Relaxed structures from a DFT study of BMe3 adsorbed on Si0.5Ge0.5(100)-(2×1), with one H on each dimer atom

They can include metastable forms and reference structures, such as a clean host or a free molecule. Learned potentials proposed many of the starting structures, and made any amorphous part.

A slab (BC3Ge28H33Si28), relaxed in r2SCAN+rVV10 with the first 32 atoms held:
93
Lattice="11.0667 0 0 0 11.0667 0 0 0 32" pbc="T T F"
H 3.598 0.842 5.015
H 9.121 0.841 5.006
H 4.704 1.916 5.021
H 10.257 1.954 5.036
H 0.807 3.582 5.037
H 6.372 3.599 5.017
H 1.93 4.685 5.029
H 7.483 4.721 5.046
H 9.133 6.326 5.044
H 3.584 6.371 5
H 4.724 7.489 5.036
H 10.237 7.505 5.044
H 0.831 9.102 5.049
H 6.342 9.119 5.042
H 1.928 10.234 5.017
H 7.467 10.225 5.018
Ge 2.767 0 5.959
Ge 8.3 0 5.959
Si 0 2.767 5.959
Ge 5.533 2.767 5.959
Ge 2.767 5.533 5.959
Si 8.3 5.533 5.959
Si 0 8.3 5.959
Si 5.533 8.3 5.959
Si 1.383 1.383 7.343
Ge 6.917 1.383 7.343
Si 4.15 4.15 7.343
Ge 9.683 4.15 7.343
Si 1.383 6.917 7.343
Si 6.917 6.917 7.343
Ge 4.15 9.683 7.343
Ge 9.683 9.683 7.343
Si 2.725 2.806 8.676
Si 0.051 5.512 8.704
Ge 5.532 5.533 8.72
Ge 2.753 8.277 8.741
Si 8.259 8.302 8.688
Si 5.549 11.047 8.715
Ge 11.065 0.046 8.759
Ge 8.333 2.741 8.786
Ge 4.118 1.385 9.988
Ge 9.666 6.9 9.987
Si 1.369 4.128 10.139
Si 6.934 4.163 10.058
Si 1.396 9.702 10.054
Si 9.721 1.404 10.228
Ge 4.157 6.913 10.22
Ge 6.906 9.666 10.168
Ge 5.537 2.778 11.366
Si 8.281 5.542 11.355
Ge 11.055 8.325 11.361
Si 2.768 11.055 11.356
Si 0.04 2.767 11.588
Ge 2.726 5.49 11.626
Si 5.532 8.3 11.631
Ge 8.346 11.064 11.625
Si 1.462 1.285 12.83
Si 6.982 6.838 12.833
Si 4.081 9.765 12.83
Ge 6.84 1.438 12.923
Ge 9.633 4.243 12.858
Ge 1.28 6.989 12.936
Si 9.782 9.617 12.902
Ge 4.23 4.074 12.959
Si 5.016 0.437 14.093
Ge 3.287 2.151 14.136
Si 6.074 5.076 14.115
Si 10.495 6.079 14.13
Ge 8.777 7.805 14.101
Ge 2.267 8.876 14.127
Si 0.51 10.589 14.075
Ge 7.782 3.32 14.162
H 2.214 5.147 15.392
H 5.363 0.028 15.486
H 5.749 5.497 15.509
H 10.786 5.719 15.543
H 8.354 8.172 15.531
H 0.16 10.996 15.468
H 2.899 2.441 15.591
H 8.19 2.975 15.604
H 2.671 8.54 15.572
H 0.294 3.272 15.737
C 2.441 5.137 16.462
H 3.518 5.26 16.601
C 0.519 3.207 16.804
H 1.982 6.046 16.88
H 0.46 2.162 17.12
H 10.761 3.718 17.324
B 1.846 3.917 17.253
H 3.316 2.713 18.258
C 2.56 3.449 18.568
H 3.112 4.239 19.082
H 1.911 2.934 19.279

A slab (BC3Ge28H33Si28), relaxed in r2SCAN+rVV10 with the first 32 atoms held:
93
Lattice="11.0667 0 0 0 11.0667 0 0 0 32" pbc="T T F"
H 3.598 0.842 5.015
H 9.121 0.841 5.006
H 4.704 1.916 5.021
H 10.257 1.954 5.036
H 0.807 3.582 5.037
H 6.372 3.599 5.017
H 1.93 4.685 5.029
H 7.483 4.721 5.046
H 9.133 6.326 5.044
H 3.584 6.371 5
H 4.724 7.489 5.036
H 10.237 7.505 5.044
H 0.831 9.102 5.049
H 6.342 9.119 5.042
H 1.928 10.234 5.017
H 7.467 10.225 5.018
Ge 2.767 0 5.959
Ge 8.3 0 5.959
Si 0 2.767 5.959
Ge 5.533 2.767 5.959
Ge 2.767 5.533 5.959
Si 8.3 5.533 5.959
Si 0 8.3 5.959
Si 5.533 8.3 5.959
Si 1.383 1.383 7.343
Ge 6.917 1.383 7.343
Si 4.15 4.15 7.343
Ge 9.683 4.15 7.343
Si 1.383 6.917 7.343
Si 6.917 6.917 7.343
Ge 4.15 9.683 7.343
Ge 9.683 9.683 7.343
Si 2.724 2.808 8.675
Si 0.052 5.512 8.702
Ge 5.533 5.533 8.721
Ge 2.753 8.277 8.741
Si 8.259 8.303 8.689
Si 5.55 11.047 8.714
Ge 11.064 0.045 8.761
Ge 8.331 2.74 8.787
Ge 4.119 1.385 9.985
Ge 9.668 6.9 9.985
Si 1.368 4.129 10.136
Si 6.932 4.163 10.06
Si 1.395 9.699 10.056
Si 9.714 1.398 10.229
Ge 4.161 6.918 10.223
Ge 6.905 9.667 10.169
Ge 5.534 2.776 11.368
Si 8.283 5.543 11.352
Ge 11.054 8.322 11.366
Si 2.769 11.055 11.351
Si 0.036 2.766 11.578
Ge 2.727 5.493 11.622
Si 5.536 8.306 11.638
Ge 8.339 11.059 11.636
Si 1.457 1.285 12.812
Ge 9.632 4.239 12.85
Si 6.992 6.84 12.833
Si 4.081 9.775 12.836
Ge 6.828 1.437 12.935
Ge 1.285 6.986 12.939
Si 9.779 9.607 12.912
Ge 4.223 4.074 12.955
Si 4.993 0.454 14.112
Ge 3.253 2.169 14.142
Si 6.075 5.077 14.099
Si 10.518 6.05 14.14
Ge 8.794 7.782 14.12
Ge 2.263 8.884 14.124
Si 0.507 10.595 14.067
Ge 7.779 3.322 14.159
H 5.341 0.04 15.503
H 5.757 5.513 15.489
H 10.841 5.648 15.539
H 8.36 8.152 15.547
H 0.166 11.011 15.46
H 2.805 2.488 15.575
H 8.183 2.989 15.605
H 2.958 5.541 15.584
H 2.665 8.565 15.572
C 2.746 5.507 16.664
H 2.139 4.613 16.822
H 2.145 6.396 16.872
H 4.571 3.314 17.097
H 4.579 7.669 17.098
B 4.137 5.491 17.395
C 4.781 4.12 17.805
C 4.812 6.852 17.786
H 5.892 6.803 17.937
H 5.853 4.155 18.005
H 4.293 3.81 18.741
H 4.374 7.149 18.75

A slab (BC3Ge28H33Si28), relaxed in r2SCAN+rVV10 with the first 32 atoms held:
93
Lattice="11.0667 0 0 0 11.0667 0 0 0 32" pbc="T T F"
H 3.598 0.842 5.015
H 9.121 0.841 5.006
H 4.704 1.916 5.021
H 10.257 1.954 5.036
H 0.807 3.582 5.037
H 6.372 3.599 5.017
H 1.93 4.685 5.029
H 7.483 4.721 5.046
H 9.133 6.326 5.044
H 3.584 6.371 5
H 4.724 7.489 5.036
H 10.237 7.505 5.044
H 0.831 9.102 5.049
H 6.342 9.119 5.042
H 1.928 10.234 5.017
H 7.467 10.225 5.018
Ge 2.767 0 5.959
Ge 8.3 0 5.959
Si 0 2.767 5.959
Ge 5.533 2.767 5.959
Ge 2.767 5.533 5.959
Si 8.3 5.533 5.959
Si 0 8.3 5.959
Si 5.533 8.3 5.959
Si 1.383 1.383 7.343
Ge 6.917 1.383 7.343
Si 4.15 4.15 7.343
Ge 9.683 4.15 7.343
Si 1.383 6.917 7.343
Si 6.917 6.917 7.343
Ge 4.15 9.683 7.343
Ge 9.683 9.683 7.343
Si 2.725 2.807 8.675
Si 0.051 5.513 8.703
Ge 5.532 5.534 8.721
Ge 2.754 8.277 8.741
Si 8.259 8.303 8.689
Si 5.55 11.047 8.715
Ge 11.064 0.044 8.761
Ge 8.332 2.74 8.786
Ge 4.119 1.385 9.986
Ge 9.668 6.9 9.986
Si 1.368 4.129 10.136
Si 6.933 4.163 10.059
Si 1.395 9.698 10.054
Si 9.714 1.398 10.228
Ge 4.161 6.918 10.222
Ge 6.906 9.667 10.169
Ge 5.536 2.776 11.367
Si 8.281 5.542 11.352
Ge 11.056 8.322 11.367
Si 2.769 11.053 11.351
Si 0.035 2.765 11.577
Ge 2.728 5.493 11.621
Si 5.536 8.305 11.639
Ge 8.341 11.059 11.636
Si 1.457 1.283 12.811
Ge 9.632 4.237 12.849
Si 6.991 6.838 12.835
Si 4.08 9.774 12.836
Ge 6.83 1.437 12.934
Ge 1.286 6.986 12.94
Si 9.782 9.609 12.912
Ge 4.228 4.078 12.953
Si 4.996 0.453 14.109
Ge 3.258 2.168 14.13
Si 6.074 5.079 14.11
Si 10.515 6.051 14.134
Ge 8.794 7.784 14.116
Ge 2.266 8.881 14.13
Si 0.51 10.595 14.07
Ge 7.78 3.323 14.16
H 5.34 0.043 15.502
H 5.75 5.508 15.5
H 10.831 5.648 15.535
H 8.366 8.151 15.545
H 0.167 11.014 15.462
H 2.806 2.485 15.562
H 8.188 2.985 15.604
H 2.751 5.332 15.588
H 2.667 8.554 15.575
C 2.786 5.545 16.669
H 3.67 6.167 16.823
H 1.888 6.132 16.878
H 0.656 3.67 17.105
H 5.015 3.773 17.123
B 2.825 4.157 17.404
C 1.475 3.462 17.799
C 4.206 3.54 17.821
H 1.541 2.386 17.968
H 4.195 2.466 18.015
H 1.166 3.911 18.755
H 4.495 4.029 18.764

A slab (BC3Ge28H33Si28), relaxed in r2SCAN+rVV10 with the first 32 atoms held:
93
Lattice="11.0667 0 0 0 11.0667 0 0 0 32" pbc="T T F"
H 3.598 0.842 5.015
H 9.121 0.841 5.006
H 4.704 1.916 5.021
H 10.257 1.954 5.036
H 0.807 3.582 5.037
H 6.372 3.599 5.017
H 1.93 4.685 5.029
H 7.483 4.721 5.046
H 9.133 6.326 5.044
H 3.584 6.371 5
H 4.724 7.489 5.036
H 10.237 7.505 5.044
H 0.831 9.102 5.049
H 6.342 9.119 5.042
H 1.928 10.234 5.017
H 7.467 10.225 5.018
Ge 2.767 0 5.959
Ge 8.3 0 5.959
Si 0 2.767 5.959
Ge 5.533 2.767 5.959
Ge 2.767 5.533 5.959
Si 8.3 5.533 5.959
Si 0 8.3 5.959
Si 5.533 8.3 5.959
Si 1.383 1.383 7.343
Ge 6.917 1.383 7.343
Si 4.15 4.15 7.343
Ge 9.683 4.15 7.343
Si 1.383 6.917 7.343
Si 6.917 6.917 7.343
Ge 4.15 9.683 7.343
Ge 9.683 9.683 7.343
Si 2.725 2.808 8.675
Si 0.051 5.513 8.703
Ge 5.532 5.534 8.72
Ge 2.754 8.277 8.742
Si 8.259 8.303 8.688
Si 5.55 11.047 8.715
Ge 11.064 0.044 8.759
Ge 8.332 2.74 8.787
Ge 4.119 1.386 9.985
Ge 9.666 6.9 9.986
Si 1.369 4.129 10.136
Si 6.93 4.163 10.058
Si 1.395 9.701 10.055
Si 9.716 1.397 10.228
Ge 4.162 6.918 10.222
Ge 6.907 9.666 10.169
Ge 5.534 2.777 11.368
Si 8.276 5.544 11.351
Ge 11.054 8.324 11.365
Si 2.768 11.058 11.351
Si 0.038 2.763 11.577
Ge 2.731 5.491 11.621
Si 5.537 8.304 11.639
Ge 8.341 11.059 11.635
Si 1.459 1.286 12.819
Ge 9.629 4.235 12.839
Si 6.989 6.837 12.842
Si 4.082 9.776 12.829
Ge 6.831 1.438 12.931
Ge 1.289 6.988 12.933
Si 9.781 9.609 12.913
Ge 4.227 4.076 12.958
Si 4.997 0.453 14.105
Ge 3.26 2.17 14.144
Si 6.071 5.076 14.118
Si 10.513 6.05 14.116
Ge 8.795 7.785 14.118
Ge 2.269 8.885 14.121
Si 0.51 10.594 14.072
Ge 7.781 3.323 14.158
H 5.345 0.035 15.495
H 5.742 5.491 15.512
H 10.826 5.628 15.511
H 0.168 11.007 15.466
H 2.831 2.489 15.583
H 8.198 2.983 15.598
H 2.569 5.537 15.57
H 8.374 8.147 15.55
H 2.684 8.565 15.564
C 2.773 5.547 16.653
H 3.373 4.654 16.843
H 3.38 6.437 16.835
H 0.912 3.386 16.989
H 0.984 7.742 17.183
B 1.379 5.545 17.379
C 0.696 4.174 17.717
C 0.744 6.902 17.841
H 10.686 4.224 17.886
H 10.733 6.874 18.012
H 1.146 3.828 18.659
H 1.211 7.152 18.805
